Relaxed structures: In0.3125Ga0.6875As0.125P0.875/In0.4375Al0.1875Ga0.375As on GaAs(001)

Each layer is strained to the substrate's lattice, and an alloy is one quasirandom cell.

A superlattice of the two layers (Al5As27Ga22In21P21), relaxed in r2SCAN:
96
Lattice="7.9917 0 0 0 7.9917 0 0 0 34.7568" pbc="T T T"
Ga 7.985 3.974 0.635
Ga 4.021 0.021 0.688
In 7.976 0.051 0.667
Ga 4.007 3.99 0.691
P 1.97 3.967 1.924
P 2.093 0.042 2.032
P 6.028 4.058 1.987
P 5.912 7.925 2.12
Ga 6.042 5.946 3.43
In 1.938 5.968 3.447
In 1.983 2.04 3.537
In 6 2.043 3.511
As 4.09 5.873 4.866
P 7.884 5.989 4.949
P 4.001 2.118 4.999
P 7.975 2.001 5.068
In 4.049 0.007 6.328
Ga 7.964 4.014 6.335
Ga 7.923 7.972 6.317
Ga 4.008 3.985 6.371
P 2.001 4.008 7.649
P 5.982 3.995 7.675
P 6.088 0 7.786
As 1.897 7.981 7.754
Ga 6.002 2.035 9.024
Ga 1.999 5.917 9.044
Ga 5.996 5.957 9.014
Ga 1.995 2.075 9.051
P 7.975 2.117 10.319
P 7.984 5.872 10.29
P 4.007 5.987 10.339
P 4.021 1.999 10.371
Ga 4.023 4.015 11.674
Ga 7.966 4.01 11.697
Ga 4.018 7.963 11.697
In 7.978 7.977 11.662
P 1.999 4 12.923
P 5.994 4.08 13.03
P 2.085 7.987 13.032
P 5.92 7.887 13.121
In 2 2.035 14.485
In 5.981 2.018 14.496
In 1.963 5.955 14.499
Ga 6.022 5.951 14.486
P 3.986 2.016 15.986
P 7.989 2.077 16.005
P 7.888 5.901 15.968
As 4.092 5.967 15.954
Ga 7.962 3.98 17.376
In 7.968 7.987 17.432
In 4.004 0.039 17.498
In 4.001 3.952 17.547
As 1.838 3.916 18.95
As 6.137 3.898 18.976
As 1.97 0.081 19.078
As 6.008 0.088 19.103
Al 1.936 2.038 20.503
Al 6.04 2.033 20.514
In 6.037 5.949 20.538
In 1.945 5.954 20.538
As 3.997 2.117 21.847
As 7.975 2.002 21.999
As 3.993 5.894 22.086
As 7.986 5.999 22.213
In 4.019 0.073 23.474
Ga 7.973 0.057 23.499
Ga 4.014 3.938 23.474
Ga 7.978 3.947 23.491
As 2.002 3.883 24.842
As 1.895 0.108 24.949
As 5.999 3.971 24.927
As 6.1 0.006 25.035
Al 1.959 2.031 26.384
Ga 6.041 2.023 26.391
In 1.963 5.958 26.387
Ga 6.046 5.951 26.396
As 3.995 1.991 27.682
As 0.008 2.108 27.841
As 4.098 6.013 27.825
As 7.907 5.885 27.978
In 4.012 3.949 29.347
In 4.019 0.063 29.393
In 7.98 0.05 29.416
Ga 7.976 3.941 29.438
As 1.942 3.886 30.891
As 6.052 3.872 30.915
As 2.015 0.114 31.014
As 5.988 0.117 31.044
In 2.019 5.96 32.433
In 5.977 5.952 32.441
Al 2.022 2.038 32.483
Al 5.981 2.037 32.491
As 7.989 2.1 33.847
As 4.013 2.022 33.963
As 0.005 5.917 34.002
As 3.995 5.992 34.088
